Relaxed surfaces of RbIn3Mo12Se5S7 (Pm)

Miller indices refer to the conventional cell with roughly a = 8.8 Å, b = 8.9 Å, c = 8.8 Å, beta = 120.0°. A slab's termination, or an adsorbate's site, needn't be the most stable one. Unless it was free, the lattice is the bulk crystal's, which may come from another functional.

A (100) slab (6 In, 24 Mo, 2 Rb, 14 S and 10 Se atoms), relaxed in r2SCAN+rVV10 with the first 20 atoms held:
56
Lattice="8.8883 0 0 0 8.7801 0 0 0 29.1135" pbc="T T F"
Mo 0 7.805 11.816
Mo 4.444 7.805 11.828
Mo 2.212 0.525 12.074
Mo 6.677 0.525 12.074
S 2.219 6.933 12.843
S 6.669 6.933 12.843
Rb 0 4.341 13.214
In 4.444 4.416 13.202
S 0 0.958 13.351
Se 4.444 1.051 13.503
S 2.221 3.425 15.61
S 6.667 3.425 15.61
In 2.179 0.058 15.688
In 6.709 0.058 15.688
Se 0 6.379 15.989
Se 4.444 6.363 15.97
Mo 0 3.876 16.872
Mo 4.444 3.875 16.87
Mo 2.225 5.379 17.141
Mo 6.663 5.379 17.141
S 2.229 7.753 7.975
S 6.66 7.753 7.975
Se 0 1.912 8.282
Se 4.444 1.913 8.291
In 2.222 4.363 8.324
In 6.666 4.363 8.324
Mo 0 8.219 9.184
Mo 4.444 8.222 9.199
Mo 2.224 0.941 9.467
Mo 6.665 0.941 9.467
Se 0 5.769 10.095
Se 4.444 5.759 10.14
Mo 2.223 7.279 10.395
Mo 6.665 7.279 10.395
Mo 0 1.48 10.876
Mo 4.444 1.495 10.887
S 2.218 2.825 11.118
S 6.67 2.825 11.118
Se 0 1.412 17.764
Se 4.444 1.392 17.754
Mo 2.222 2.913 18.052
Mo 6.666 2.913 18.052
Mo 0 5.906 18.563
Mo 4.444 5.901 18.571
S 2.231 7.233 18.828
S 6.657 7.233 18.828
Mo 0 3.439 19.478
Mo 4.444 3.43 19.492
Mo 2.212 4.929 19.744
Mo 6.676 4.929 19.744
In 4.444 8.769 20.414
S 2.212 2.557 20.501
S 6.676 2.557 20.501
S 0 5.39 20.991
Rb 0 8.746 21.019
Se 4.444 5.442 21.153

A (001) slab (6 In, 24 Mo, 2 Rb, 14 S and 10 Se atoms), relaxed in r2SCAN+rVV10 with the first 20 atoms held:
56
Lattice="8.8883 0 0 0 8.8385 0 0 0 29.0697" pbc="T T F"
Mo 2.226 7.873 11.982
Mo 6.662 7.873 11.982
Mo 0 0.532 12.242
Mo 4.444 0.542 12.247
Se 0 6.863 13.125
Se 4.444 6.889 13.153
In 2.179 4.403 13.278
In 6.709 4.403 13.278
S 2.219 0.986 13.51
S 6.669 0.986 13.51
Se 0 3.437 15.56
Se 4.444 3.412 15.564
Rb 0 0.015 15.941
In 4.444 0.042 15.87
S 2.223 6.306 16.23
S 6.665 6.306 16.23
Mo 2.225 3.936 17.001
Mo 6.663 3.936 17.001
Mo 0 5.429 17.25
Mo 4.444 5.438 17.244
Se 0 7.818 7.957
Se 4.444 7.803 7.972
Rb 0 4.395 8.205
S 2.217 1.857 8.624
S 6.672 1.857 8.624
In 4.444 4.468 8.709
Mo 2.225 8.322 9.381
Mo 6.663 8.322 9.381
Mo 0 0.971 9.64
Mo 4.444 0.983 9.632
S 2.23 6.011 10.304
S 6.658 6.011 10.304
Mo 0 7.338 10.55
Mo 4.444 7.347 10.556
Mo 2.209 1.504 11.069
Mo 6.68 1.504 11.069
S 0 2.831 11.32
Se 4.444 3.02 11.351
S 2.214 1.627 17.966
S 6.674 1.627 17.966
Mo 0 2.974 18.195
Mo 4.444 2.963 18.188
Mo 2.21 5.966 18.673
Mo 6.678 5.966 18.673
S 0 7.306 18.929
Se 4.444 7.48 18.925
Mo 2.225 3.524 19.607
Mo 6.663 3.524 19.607
Mo 0 5.023 19.877
Mo 4.444 5.023 19.869
In 2.144 0.079 20.613
In 6.745 0.079 20.613
Se 0 2.55 20.789
Se 4.444 2.543 20.778
S 2.225 5.493 21.092
S 6.663 5.493 21.092

A (10-1) slab (6 In, 24 Mo, 2 Rb, 14 S and 10 Se atoms), relaxed in r2SCAN+rVV10 with the first 20 atoms held:
56
Lattice="8.8883 0 0 0 8.8194 0 0 0 29.1022" pbc="T T F"
Mo 2.212 3.367 11.99
Mo 6.677 3.367 11.99
Mo 0 4.87 12.254
Mo 4.444 4.871 12.265
S 0 2.473 12.999
Se 4.444 2.386 13.156
In 2.179 8.816 13.376
In 6.709 8.816 13.376
S 2.223 5.307 13.526
S 6.665 5.307 13.526
Se 0 7.705 15.576
Se 4.444 7.667 15.585
Rb 0 4.268 15.87
In 4.444 4.316 15.929
S 2.221 1.733 16.262
S 6.667 1.733 16.262
Mo 2.226 8.18 17.026
Mo 6.662 8.18 17.026
Mo 0 0.861 17.279
Mo 4.444 0.862 17.277
Se 4.444 3.322 7.98
Se 0 3.353 7.957
Rb 0 8.755 8.125
S 2.218 6.212 8.645
S 6.67 6.212 8.645
In 4.444 8.778 8.737
Mo 2.226 3.835 9.39
Mo 6.662 3.835 9.39
Mo 4.444 5.332 9.649
Mo 0 5.33 9.651
S 2.228 1.522 10.296
S 6.661 1.522 10.296
Mo 0 2.853 10.55
Mo 4.444 2.852 10.561
Mo 2.222 5.841 11.09
Mo 6.667 5.841 11.09
Se 0 7.343 11.372
Se 4.444 7.36 11.392
S 2.216 5.867 17.971
S 6.673 5.867 17.971
Mo 0 7.216 18.204
Mo 4.444 7.202 18.21
Mo 2.223 1.375 18.713
Mo 6.665 1.375 18.713
Se 0 2.885 19.006
Se 4.444 2.896 18.983
Mo 2.21 7.746 19.63
Mo 6.678 7.746 19.63
Mo 0 0.425 19.907
Mo 4.444 0.424 19.905
S 0 6.858 20.644
In 2.186 4.382 20.728
In 6.703 4.382 20.728
Se 4.444 6.771 20.801
S 2.226 0.883 21.129
S 6.663 0.883 21.129

A (11-1) slab (6 In, 24 Mo, 2 Rb, 14 S and 10 Se atoms), relaxed in r2SCAN+rVV10 with the first 20 atoms held:
56
Lattice="8.8194 0 0 4.3514 11.7115 0 0 0 29.4584" pbc="T T F"
Mo 7.331 1.515 12.709
S 6.23 10.296 12.708
Mo 7.841 4.137 13.061
Mo 0.985 0.92 13.383
S 6.97 6.485 13.738
Mo 1.514 3.541 13.755
Mo 9.342 5.984 14.314
Se 5.826 3.021 14.362
In 8.706 11.704 14.413
S 12.215 11.639 14.555
Se 9.817 8.618 14.664
Rb 4.435 8.426 14.887
Mo 8.3 2.435 15.044
S 2.828 5.396 15.01
Mo 7.331 4.883 15.599
Se 1.965 1.855 15.721
Mo 7.842 7.509 15.956
Mo 9.804 4.308 16.29
Mo 10.323 6.918 16.644
S 6.97 9.857 16.63
S 11.372 11.434 8.006
Mo 4.843 10.903 8.638
Rb 4.434 1.626 8.924
Se 0.998 1.87 8.912
S 7.152 10.391 9.273
Mo 11.805 9.865 9.806
Mo 7.819 0.748 10.148
Mo 5.277 9.339 10.457
Mo 1.531 0.17 10.848
S 6.96 3.105 10.859
Mo 9.334 2.599 11.409
Se 10.193 11.352 11.504
In 8.629 8.647 11.588
S 3.416 8.3 11.672
Se 9.845 5.227 11.773
S 2.831 2.039 12.123
In 4.151 5.307 12.194
Mo 12.651 10.748 12.154
Mo 9.342 9.385 17.192
In 4.551 3.387 17.305
Se 5.835 6.365 17.267
S 7.863 3.302 17.441
In 8.517 0.057 17.622
Se 5.446 0.282 17.613
S 11.658 8.724 17.848
Mo 8.308 5.826 17.963
S 10.687 5.314 18.48
Mo 7.314 8.265 18.5
Mo 7.91 10.79 18.915
Mo 9.839 7.666 19.177
Mo 10.205 10.259 19.541
In 4.347 7.208 20.228
Se 5.906 9.806 20.209
S 7.88 6.665 20.294
Mo 8.36 9.203 20.712
Se 10.765 8.687 21.475

A (110) slab (6 In, 24 Mo, 2 Rb, 14 S and 10 Se atoms), relaxed in r2SCAN+rVV10 with the first 21 atoms held:
56
Lattice="8.7801 0 0 4.4093 11.7337 0 0 0 29.4869" pbc="T T F"
Mo 3.885 9.123 12.259
S 6.257 8.615 12.837
Mo 11.691 11.565 12.813
Mo 7.81 2.443 13.191
Mo 5.385 10.967 13.508
Se 6.827 4.889 13.753
Mo 1.497 1.851 13.88
Mo 9.315 4.301 14.435
S 5.96 1.352 14.454
Rb 8.849 10.054 14.566
S 12.232 9.965 14.67
S 9.765 6.807 14.931
In 4.352 6.788 15.018
Mo 8.255 0.74 15.147
Se 3.002 3.706 15.124
S 1.848 0.244 15.734
Mo 7.272 3.195 15.718
Mo 7.81 5.805 16.089
Mo 0.975 2.592 16.418
Se 6.81 8.242 16.669
Mo 10.277 5.211 16.776
Se 11.281 9.805 7.959
Mo 4.895 9.278 8.746
S 0.978 0.085 9.173
In 8.85 11.279 9.179
Se 7.34 8.655 9.272
Mo 11.813 8.236 9.903
Mo 12.193 10.817 10.264
Mo 5.316 7.69 10.552
Se 6.833 1.534 10.87
Mo 5.932 10.212 10.967
Mo 0.531 0.926 11.499
S 10.361 9.765 11.588
Se 3.397 6.511 11.835
In 9.074 6.736 11.862
S 9.762 3.439 12.039
In 4.209 3.407 12.141
Se 2.991 0.378 12.204
In 4.52 1.629 17.208
S 5.951 4.691 17.343
Mo 9.316 7.689 17.33
Se 7.741 1.513 17.692
In 4.025 10.004 17.761
S 9.763 10.126 17.835
Se 2.993 7.051 17.991
Mo 8.257 4.14 18.077
S 1.853 3.603 18.624
Mo 7.25 6.574 18.617
Mo 7.884 9.1 19.06
Mo 9.774 5.959 19.325
Mo 10.169 8.532 19.704
S 5.999 8.054 20.213
S 7.795 4.949 20.417
Rb 4.428 5.095 20.58
Mo 8.288 7.492 20.838
S 10.568 6.935 21.491

A (011) slab (6 In, 24 Mo, 2 Rb, 14 S and 10 Se atoms), relaxed in r2SCAN+rVV10 with the first 20 atoms held:
56
Lattice="8.8385 0 0 -4.3802 11.7007 0 0 0 29.4593" pbc="T T F"
Mo -2.877 10.19 12.695
Se 6.863 1.505 12.817
Mo 5.438 7.56 13.056
Mo 3.493 10.771 13.397
S 6.306 5.213 13.73
Mo 2.951 8.162 13.759
Mo 3.936 5.716 14.314
Se -1.376 8.661 14.342
In 0.022 11.65 14.351
S 0.986 0.07 14.553
Se 3.437 3.088 14.667
Rb 0.015 3.337 14.957
S 1.635 6.318 15.023
Mo 5 9.259 15.041
Mo 5.962 6.798 15.599
Se 2.509 9.848 15.729
Mo 5.429 4.188 15.951
Mo 3.493 7.402 16.282
S 6.306 1.836 16.622
Mo 2.953 4.785 16.649
S 1.818 0.274 8.02
Mo 8.369 0.824 8.649
Se 3.447 9.852 8.919
Rb 0.009 10.112 9.015
S 6.058 1.355 9.282
Mo 1.4 1.832 9.831
Mo -3.382 10.954 10.156
Mo -0.89 2.396 10.461
S -2.526 8.59 10.848
Mo 2.932 11.55 10.859
In 4.387 2.909 11.418
Mo 3.942 9.106 11.412
S 2.827 0.313 11.494
S 0.977 3.405 11.692
Se 3.425 6.48 11.775
S 1.632 9.683 12.134
Mo 0.534 0.964 12.167
In 0.291 6.41 12.207
Mo 3.937 2.311 17.183
S -1.554 5.3 17.222
In -0.135 8.21 17.281
S 5.444 8.389 17.436
Se -0.906 11.398 17.604
In -3.992 11.64 17.628
S 1.628 2.977 17.861
Mo 4.986 5.866 17.96
Mo 5.982 3.432 18.476
Se 2.505 6.477 18.596
Mo 5.377 0.897 18.887
Mo 3.464 4.015 19.183
Mo 3.089 1.429 19.537
Se 7.392 1.867 20.169
In 0.102 4.46 20.188
S 5.435 5.018 20.284
Mo 4.944 2.476 20.697
Se 2.542 2.998 21.476

A (10-2) slab (9 In, 36 Mo, 3 Rb, 21 S and 15 Se atoms), relaxed in r2SCAN+rVV10 with the first 38 atoms held:
84
Lattice="8.8883 0 0 0 15.3203 0 0 0 30.4999" pbc="T T F"
Se 4.444 8.155 12.34
Se 0 8.192 12.351
Mo 0 15.037 12.449
Mo 4.444 15.032 12.459
Se 0 2.285 12.927
Se 4.444 2.305 12.91
S 2.219 5.43 13.488
S 6.669 5.43 13.488
Mo 2.226 7.883 13.845
Mo 6.662 7.883 13.845
S 2.223 14.782 13.77
S 6.665 14.782 13.77
Mo 4.444 6.443 14.363
Mo 0 6.454 14.363
S 2.221 10.321 14.363
S 6.667 10.321 14.363
Mo 0 9.058 14.812
Mo 4.444 9.06 14.81
Rb 0 12.715 15.286
In 2.179 2.58 15.386
In 6.709 2.58 15.386
In 4.444 12.727 15.361
Mo 2.212 6.193 15.862
Mo 6.677 6.193 15.862
S 0 4.916 16.292
Mo 2.225 8.785 16.314
Mo 6.663 8.785 16.314
Se 4.444 4.762 16.385
Se 0 0.521 16.741
Se 4.444 0.484 16.73
Mo 0 7.365 16.839
Mo 4.444 7.361 16.849
Se 0 9.934 17.317
Se 4.444 9.954 17.3
S 2.219 13.079 17.878
S 6.669 13.079 17.878
S 2.223 7.111 18.16
S 6.665 7.111 18.16
Se 4.444 0.434 7.978
Se 0 0.455 7.976
S 2.225 13.055 9.147
S 6.664 13.055 9.147
Mo 2.223 0.2 9.44
Mo 6.665 0.2 9.44
S 2.222 2.646 9.957
S 6.666 2.646 9.957
Mo 0 14.092 9.961
Mo 4.444 14.088 9.973
Mo 0 1.374 10.401
Mo 4.444 1.376 10.393
Rb 0 5.09 10.788
In 2.139 10.53 11.085
In 6.749 10.53 11.085
In 4.444 4.713 11.218
Mo 2.211 13.862 11.481
Mo 6.677 13.862 11.481
Mo 2.221 1.128 11.906
Mo 6.667 1.128 11.906
S 0 12.561 11.93
Se 4.444 12.414 12.043
Mo 2.226 0.231 18.241
Mo 6.662 0.231 18.241
S 2.23 2.686 18.732
S 6.658 2.686 18.732
Mo 0 14.135 18.78
Mo 4.444 14.113 18.779
Mo 0 1.411 19.212
Mo 4.444 1.401 19.202
In 4.444 4.711 19.464
In 2.183 10.562 19.571
In 6.705 10.562 19.571
Rb 0 5.113 19.799
Mo 2.211 13.887 20.278
Mo 6.678 13.887 20.278
Mo 2.223 1.152 20.709
Mo 6.666 1.152 20.709
S 0 12.607 20.722
Se 4.444 12.452 20.822
Mo 4.444 15.049 21.265
Mo 0 15.05 21.266
Se 0 2.296 21.693
Se 4.444 2.317 21.665
S 2.224 14.827 22.536
S 6.665 14.827 22.536

A (010) slab (6 In, 24 Mo, 2 Rb, 14 S and 10 Se atoms), relaxed in r2SCAN+rVV10 with the first 28 atoms held:
56
Lattice="8.7801 0 0 4.4093 7.6601 0 0 0 31.4586" pbc="T T F"
Mo 1.497 0.252 12.402
Mo 7.81 1.161 12.401
In 4.352 2.613 12.355
S 9.765 2.691 12.397
S 6.257 5.458 12.395
Mo 3.885 6.227 12.388
S 10.37 7.151 12.399
Se 3.002 0.521 14.62
Mo 9.315 1.432 14.62
Se 6.827 2.332 14.62
Se 3.358 4.798 14.62
In 8.774 5.1 14.62
Mo 5.384 6.474 14.62
Mo 11.681 7.397 14.62
Mo 1.497 0.252 16.838
Mo 7.81 1.161 16.839
S 9.765 2.691 16.843
S 6.257 5.458 16.845
S 10.37 7.151 16.842
In 4.352 2.613 16.885
Mo 3.885 6.227 16.853
Se 2.991 0.558 19.064
Mo 9.313 1.43 19.064
Se 6.81 2.312 19.064
S 3.452 4.951 19.064
Rb 8.849 5.087 19.064
Mo 5.385 6.485 19.064
Mo 11.691 7.402 19.064
Mo 1.394 0.18 7.975
Mo 7.913 1.082 7.971
S 9.822 2.614 7.994
S 6.17 5.435 8.011
Mo 3.889 6.337 7.995
S 10.406 7.227 7.997
In 4.184 2.732 8.263
Rb 8.844 5.081 9.992
Se 2.997 0.541 10.209
Mo 9.331 1.445 10.163
Se 6.818 2.308 10.202
S 3.439 4.951 10.226
Mo 5.397 6.456 10.167
Mo 11.662 7.404 10.162
S 9.749 2.687 21.236
S 6.262 5.464 21.226
S 10.373 7.135 21.232
Mo 1.523 0.258 21.299
Mo 7.789 1.177 21.299
Mo 3.879 6.195 21.284
In 4.367 2.582 21.618
In 8.8 5.119 23.117
Mo 9.279 1.296 23.481
Mo 5.291 6.558 23.476
Mo 11.803 7.427 23.474
Se 2.939 0.483 23.563
Se 6.881 2.285 23.566
Se 3.363 4.856 23.557

A (12-1) slab (9 In, 36 Mo, 3 Rb, 21 S and 15 Se atoms), relaxed in r2SCAN+rVV10 with the first 38 atoms held:
84
Lattice="8.8194 0 0 -0.1166 17.653 0 0 0 29.8816" pbc="T T F"
S 2.828 1.561 12.63
S 7.179 10.39 12.635
Mo 7.331 0.889 13.028
Mo 2.863 9.713 13.023
Se 1.036 4.714 13.368
Se 5.349 13.548 13.364
Mo 0.985 0.106 13.469
In 4.387 4.416 13.541
Mo 5.336 8.943 13.487
Rb -0.033 13.294 13.512
In 4.238 16.546 14.139
Mo 7.841 3.252 14.22
In 8.706 7.763 14.213
Mo 3.374 12.076 14.221
S 3.396 7.611 14.251
S 7.747 16.438 14.252
Mo 1.514 2.461 14.681
Mo 5.855 11.293 14.678
Se 5.826 1.77 15.083
Se 1.367 10.576 15.095
Mo 8.3 0.993 15.536
Mo 3.833 9.829 15.531
S 6.97 5.248 15.629
S 2.502 14.074 15.628
S 6.23 9.185 15.906
Se 1.965 0.224 15.985
Mo 0.523 4.586 16.01
Mo 4.874 13.416 16.017
S 2.828 3.802 16.475
S 7.179 12.625 16.47
Mo 7.331 3.124 16.863
Mo 2.863 11.954 16.868
Se 0.998 6.959 17.203
Se 5.387 15.778 17.208
Mo 0.985 2.354 17.327
Mo 5.336 11.171 17.309
Rb 4.435 6.705 17.351
In -0.081 15.48 17.381
S 7.036 0.69 7.987
Mo 0.505 -0.001 8.436
S 2.68 16.942 8.858
Mo 7.328 16.297 9.215
Rb 4.436 2.149 9.419
Se 1.011 2.457 9.546
Se 5.318 11.2 9.483
Mo 0.837 15.586 9.679
In 8.312 11.375 9.985
Mo 7.829 0.982 10.343
In 4.538 14.212 10.434
Mo 3.427 9.751 10.471
S 7.77 14.206 10.473
In 8.564 5.498 10.626
Mo 1.543 0.205 10.823
Mo 5.727 9.036 10.88
Se 1.403 8.324 11.235
Se 5.731 17.166 11.274
Mo 3.858 7.69 11.692
Mo 8.19 16.376 11.707
S 6.953 3.009 11.77
S 2.513 11.861 11.819
Se 6.275 6.829 12.116
Mo 4.881 11.191 12.13
S 1.77 15.784 12.121
Mo 0.522 2.336 12.17
In 4.646 1.146 18.014
Mo 3.448 14.229 18.044
S 7.857 1.007 18.079
Mo 7.82 5.516 18.073
S 3.391 9.859 18.053
In 8.443 10.019 18.322
Mo 1.548 4.726 18.518
Mo 5.767 13.497 18.465
Se 5.854 3.98 18.944
Se 1.44 12.861 18.943
Mo 3.875 12.123 19.256
Mo 8.305 3.202 19.42
S 7.01 7.417 19.481
S 1.874 2.592 19.724
Mo 0.534 6.735 19.777
Se 6.271 11.398 19.829
S 2.786 6.004 20.284
Mo 7.406 5.297 20.619
Mo 0.988 4.537 21.011
S 7.924 3.296 21.876

A (12-1) slab (15 In, 60 Mo, 5 Rb, 35 S and 25 Se atoms), relaxed in r2SCAN+rVV10 with the first 38 atoms held:
140
Lattice="8.8194 0 0 -0.1166 17.653 0 0 0 37.561" pbc="T T F"
S 2.828 3.802 16.475
S 7.179 12.625 16.47
Mo 7.331 3.124 16.863
Mo 2.863 11.954 16.868
Se 0.998 6.959 17.203
Se 5.387 15.778 17.208
Mo 0.985 2.354 17.327
Mo 5.336 11.171 17.309
Rb 4.435 6.705 17.351
In -0.081 15.48 17.381
In 8.706 9.957 17.978
S 7.864 1.022 18.09
In 4.355 1.174 18.053
Mo 7.842 5.488 18.061
S 3.396 9.849 18.092
Mo 3.373 14.316 18.06
Mo 1.504 4.704 18.517
Mo 5.865 13.525 18.52
Se 5.835 3.987 18.935
Se 1.358 12.835 18.923
Mo 8.301 3.24 19.37
Mo 3.832 12.058 19.376
S 6.97 7.485 19.468
S 2.502 16.312 19.469
S 1.878 2.597 19.746
Se 6.316 11.288 19.824
Mo 4.874 15.65 19.85
Mo 0.523 6.827 19.857
S 2.828 6.037 20.31
S 7.179 14.866 20.314
Mo 7.331 5.365 20.708
Mo 2.863 14.188 20.703
Se 5.466 0.37 21.043
Se 1.036 9.189 21.047
Mo 0.985 4.582 21.149
Rb 0.083 0.116 21.191
In 4.387 8.892 21.221
Mo 5.336 13.419 21.166
S 7.059 0.587 8.011
Mo 0.413 17.551 8.461
S 2.71 16.869 8.902
Mo 7.366 16.205 9.252
Rb 4.458 2.077 9.427
Se 5.289 11.126 9.489
Se 1.031 2.388 9.552
Mo 0.867 15.513 9.72
In 8.347 11.317 10.041
In 4.69 14.126 10.34
Mo 7.856 0.911 10.36
Mo 3.403 9.684 10.495
S 7.816 14.132 10.549
In 8.533 5.372 10.603
Mo 1.568 0.149 10.853
Mo 5.71 8.983 10.898
Se 1.398 8.236 11.252
Se 5.758 17.108 11.312
Mo 3.853 7.631 11.742
S 6.972 2.958 11.767
S 2.47 11.801 11.836
Mo 8.222 16.324 11.753
Se 6.277 6.787 12.135
Mo 4.846 11.141 12.134
Mo 0.542 2.298 12.17
S 1.806 15.749 12.181
S 2.858 1.55 12.652
S 7.167 10.416 12.662
Mo 7.356 0.843 13.04
Mo 2.82 9.652 13.037
Se 1.046 4.696 13.338
Se 5.319 13.528 13.324
Mo 1.011 0.081 13.499
Mo 5.353 8.899 13.497
Rb -0.027 13.302 13.626
In 4.567 4.365 13.694
In 8.714 7.817 14.078
In 4.192 16.53 14.056
Mo 7.848 3.226 14.207
Mo 3.355 12.064 14.225
S 3.41 7.622 14.341
S 7.77 16.421 14.318
Mo 1.522 2.451 14.672
Mo 5.844 11.297 14.678
Se 5.838 1.754 15.084
Se 1.359 10.559 15.116
Mo 8.315 0.985 15.544
S 6.96 5.229 15.618
Mo 3.833 9.828 15.552
S 2.506 14.07 15.631
S 6.241 9.193 15.909
Se 1.98 0.237 16.009
Mo 0.519 4.583 16.004
Mo 4.868 13.411 16.007
S 7.867 3.255 21.936
Mo 7.849 7.73 21.914
S 3.403 12.086 21.927
Mo 3.363 16.546 21.894
In 4.419 3.302 22.005
In 8.683 12.274 22.022
Mo 1.524 6.936 22.357
Mo 5.847 15.778 22.352
Se 5.841 6.248 22.776
Se 1.359 15.036 22.771
Mo 8.313 5.475 23.227
Mo 3.831 14.305 23.212
S 2.594 0.879 23.267
S 6.991 9.728 23.31
S 6.24 13.682 23.59
Mo 4.97 0.283 23.685
Se 1.969 4.689 23.661
Mo 0.547 9.055 23.688
S 2.879 8.26 24.115
S 7.158 17.116 24.117
Mo 7.364 7.605 24.56
Mo 2.812 16.431 24.559
Se 1.048 11.42 24.849
In 8.476 2.429 24.955
Se 5.387 2.616 24.956
Mo 1.014 6.827 25.003
Mo 5.355 15.66 25.01
Rb 4.499 11.254 25.16
Mo 3.494 1.033 25.714
In 4.42 5.925 25.746
S 3.393 14.344 25.739
S 7.892 5.487 25.755
Mo 7.871 9.995 25.755
In 8.433 14.46 26.027
Mo 5.857 0.328 26.138
Mo 1.595 9.195 26.182
Se 1.41 17.311 26.63
Se 5.907 8.473 26.651
Mo 3.845 16.575 26.928
Mo 8.356 7.687 27.104
S 7.09 11.914 27.161
S 1.926 7.06 27.387
Mo 0.608 11.207 27.471
Se 6.254 15.902 27.518
S 2.858 10.459 27.94
Mo 7.497 9.813 28.324
Mo 1.036 9.037 28.697
S 7.984 7.784 29.553

A (120) slab (9 In, 36 Mo, 3 Rb, 21 S and 15 Se atoms), relaxed in r2SCAN+rVV10 with the first 38 atoms held:
84
Lattice="8.7801 0 0 0.0385 17.7119 0 0 0 29.8846" pbc="T T F"
In 8.774 6.641 12.507
Rb 4.478 15.487 12.513
Mo 7.81 2.12 12.564
Mo 3.439 10.974 12.559
S 7.861 15.369 12.581
Se 3.358 6.38 12.658
Mo 1.497 1.335 13.021
Mo 5.906 10.187 13.014
S 5.96 0.675 13.4
S 1.589 9.53 13.399
Se 6.827 4.247 13.896
Mo 3.885 8.737 13.872
Se 2.44 13.086 13.906
Mo 8.294 17.582 13.854
S 1.886 16.921 14.246
Mo 0.534 3.468 14.348
S 6.257 8.068 14.251
Mo 4.942 12.323 14.349
Se 3.002 2.681 14.805
Se 7.401 11.569 14.786
Mo 7.272 2.003 15.198
Mo 2.911 10.863 15.195
S 0.985 5.674 15.638
In 8.761 14.44 15.639
S 5.394 14.529 15.637
Mo 0.975 1.204 15.661
In 4.352 5.627 15.714
Mo 5.385 10.07 15.656
In 4.364 0.016 16.351
Mo 7.81 4.348 16.403
S 3.452 8.743 16.425
Rb 0.069 8.861 16.357
Mo 3.439 13.207 16.408
Se 7.768 17.467 16.502
Mo 1.497 3.561 16.858
Mo 5.906 12.421 16.865
S 5.96 2.905 17.243
S 1.589 11.761 17.244
S 0.94 1.137 7.995
Mo 7.872 17.6 8.846
Mo 1.484 16.863 9.272
S 6.068 16.146 9.588
Se 2.505 10.755 10.039
Se 6.833 1.991 10.062
Mo 8.312 15.427 10.135
Mo 0.537 1.266 10.443
S 1.88 14.756 10.43
Mo 4.901 10.021 10.622
Se 2.98 0.494 10.94
Se 7.33 9.275 10.944
Mo 7.286 17.464 11.342
Mo 2.998 8.658 11.412
In 0.339 12.217 11.449
S 0.983 3.453 11.805
Mo 5.312 7.916 11.839
S 5.393 12.285 11.832
Mo 1.048 16.672 11.811
In 4.157 3.341 11.869
Mo 8.254 2.125 17.719
Se 6.811 6.457 17.721
Mo 3.879 10.939 17.739
Se 2.504 15.318 17.775
S 1.862 1.429 18.111
S 6.247 10.269 18.057
Mo 0.534 5.736 18.185
Mo 4.918 14.443 18.206
Se 2.986 4.926 18.61
Se 7.369 13.797 18.662
Mo 3.04 13.1 19.004
Mo 7.246 4.262 19.055
In 0.251 16.681 19.243
S 0.974 7.884 19.445
In 4.07 7.929 19.361
Mo 5.335 12.371 19.413
Mo 0.991 3.458 19.526
In 0.429 10.765 19.882
S 7.798 2.132 20.224
Mo 7.862 6.51 20.248
Rb 4.431 2.27 20.448
Se 3.429 10.932 20.388
Mo 1.402 5.769 20.681
S 6.006 5.151 21.044
Mo 8.289 4.407 21.436
S 1.791 3.697 21.882
